Relaxed structures: R-3m MoB2(10-14) on Fm-3m TiC(100)

2 cells of MoB2(10-14) on 5 of TiC(100), with [1-210] along [011]; the film is strained by +1.6% and −1.8% in the plane and +0.2% along its normal. The learned potential PET-MAD placed the film on the substrate, for up to three pairs of terminations. DFT then relaxed up to 6 Å on each side of the interface, with the rest of the substrate held and the rest of the film rigid, and the same atoms of each slab alone.

The interface (40 B, 30 C, 20 Mo and 30 Ti atoms), relaxed in r2SCAN+rVV10:
120
Lattice="3.0589 0 0 0 15.2945 0 0 0 35.84" pbc="T T F"
C 3.058 0 6.547
C 3.058 3.059 6.547
C 3.058 6.118 6.547
C 3.058 9.177 6.547
C 3.058 12.236 6.547
Ti 1.528 1.53 6.648
Ti 1.528 4.589 6.648
Ti 1.528 7.648 6.648
Ti 1.528 10.707 6.648
Ti 1.528 13.766 6.648
Ti 3.058 0.002 8.737
C 1.528 1.529 8.72
Ti 3.058 3.061 8.737
C 1.528 4.588 8.72
Ti 3.058 6.12 8.737
C 1.528 7.647 8.72
Ti 3.058 9.178 8.737
C 1.528 10.706 8.72
Ti 3.058 12.237 8.737
C 1.528 13.764 8.72
C 3.059 -0.001 10.874
Ti 1.528 1.532 10.881
C 3.059 3.058 10.874
Ti 1.528 4.591 10.881
C 3.059 6.117 10.874
Ti 1.528 7.649 10.881
C 3.059 9.176 10.874
Ti 1.528 10.708 10.881
C 3.059 12.235 10.874
Ti 1.528 13.767 10.881
Ti 3.058 3.04 13.046
Ti 3.058 6.121 12.993
C 1.529 7.651 13.015
Ti 3.058 9.185 13.009
C 1.529 10.717 13.031
Ti 3.058 12.248 13.014
Ti 3.058 0.02 13.056
C 1.529 1.532 13.091
C 1.529 4.574 13.052
C 1.529 13.788 13.071
Ti 1.529 4.579 15.112
C 3.058 6.104 15.117
Ti 1.529 7.683 15.11
Ti 1.529 10.69 15.125
C 3.058 9.19 15.204
C 3.058 12.255 15.152
Ti 1.529 13.783 15.16
C 3.058 0 15.319
Ti 1.529 1.548 15.269
C 3.058 3.087 15.312
Ti 3.058 6.234 17.08
Ti 3.058 12.068 17.145
C 1.529 7.632 17.275
Ti 3.058 9.143 17.318
Ti 3.058 0.121 17.448
C 1.529 1.584 17.481
Ti 3.058 3.046 17.462
C 1.529 10.67 17.461
C 1.529 4.66 17.834
C 1.529 13.741 17.794
B 1.529 7.373 18.856
B 1.529 11.247 19.021
B 1.529 14.685 19.131
B 1.529 3.782 19.227
Mo 3.058 5.373 19.368
Mo 3.058 13.067 19.362
B 3.058 7.577 19.823
Mo 1.529 1.602 19.856
B 3.058 15.195 19.908
B 3.058 3.36 20.122
Mo 1.529 9.262 20.146
B 3.058 11.035 20.1
B 3.058 0.659 21.456
B 3.058 4.749 21.495
Mo 1.529 6.513 21.521
B 3.058 8.263 21.502
B 3.058 12.348 21.472
Mo 1.529 14.167 21.496
B 1.529 1.006 22.274
B 1.529 8.633 22.321
Mo 3.058 2.743 22.381
Mo 3.058 10.398 22.438
B 1.529 4.542 22.484
B 1.529 12.188 22.486
B 1.529 5.875 23.733
B 1.529 13.521 23.737
Mo 0 7.641 23.798
Mo 3.058 15.291 23.76
B 1.529 1.775 23.86
B 1.529 9.412 23.885
B 3.058 2.122 24.668
Mo 1.528 3.908 24.731
B 3.058 9.77 24.668
Mo 1.528 11.555 24.731
B 0 5.681 24.794
B 0 13.329 24.794
Mo 1.53 1.155 26.11
B 0 7.031 26.054
Mo 1.53 8.802 26.11
B 0 14.678 26.054
B 3.058 2.946 26.211
B 3.058 10.593 26.211
B 1.528 3.294 27.015
B 1.528 10.941 27.015
Mo 0 5.066 27.065
B 1.528 6.816 27.11
Mo 0 12.713 27.065
B 1.528 14.463 27.11
Mo 0 2.282 28.372
Mo 0 9.929 28.372
B 1.529 0.563 28.511
B 1.529 8.21 28.511
B 1.527 3.922 28.783
B 1.527 11.57 28.783
B 0 0.148 29.168
B 0 7.796 29.168
B 3.057 4.421 29.334
Mo 1.529 6.11 29.26
B 3.057 12.068 29.334
Mo 1.529 13.757 29.26

The strained slab of R-3m MoB2(10-14) alone (40 B and 20 Mo atoms), relaxed in r2SCAN+rVV10:
60
Lattice="3.0589 0 0 0 15.2945 0 0 0 24" pbc="T T F"
B 1.528 7.156 6.91
B 1.528 14.803 6.91
Mo 3.058 5.446 7.019
Mo 3.058 13.093 7.019
B 1.528 3.785 7.088
B 1.528 11.432 7.087
B 3.057 0.026 7.407
B 3.057 7.673 7.407
B 3.058 3.374 7.758
B 3.058 11.021 7.758
Mo 1.528 1.635 7.891
Mo 1.528 9.283 7.891
B 3.058 0.636 9.244
B 3.058 4.774 9.152
Mo 1.528 6.537 9.211
B 3.058 8.284 9.244
B 3.058 12.421 9.152
Mo 1.528 14.185 9.211
B 1.528 1.014 10.045
B 1.528 8.661 10.045
Mo 3.057 2.792 10.177
B 1.528 4.572 10.2
Mo 3.057 10.439 10.177
B 1.528 12.219 10.2
Mo 3.058 0.026 11.525
B 1.528 5.902 11.465
Mo 3.058 7.673 11.525
B 1.528 13.549 11.465
B 1.528 1.792 11.614
B 1.528 9.439 11.614
B 3.057 2.158 12.405
B 3.057 9.806 12.405
Mo 1.527 3.944 12.468
B 3.058 5.718 12.531
Mo 1.527 11.591 12.468
B 3.058 13.365 12.531
Mo 1.529 1.191 13.847
B 3.058 7.067 13.791
Mo 1.529 8.838 13.847
B 3.058 14.714 13.791
B 3.057 2.982 13.948
B 3.057 10.629 13.948
B 1.527 3.33 14.752
Mo 3.058 5.102 14.801
B 1.527 6.852 14.846
B 1.527 10.978 14.752
Mo 3.058 12.749 14.801
B 1.527 14.499 14.846
Mo 3.058 2.318 16.109
Mo 3.058 9.965 16.109
B 1.528 0.599 16.248
B 1.528 8.247 16.248
B 1.526 3.959 16.52
B 1.526 11.606 16.52
B 3.058 0.184 16.905
B 3.058 7.832 16.905
Mo 1.529 6.146 16.997
Mo 1.529 13.793 16.997
B 3.057 4.457 17.071
B 3.057 12.104 17.071
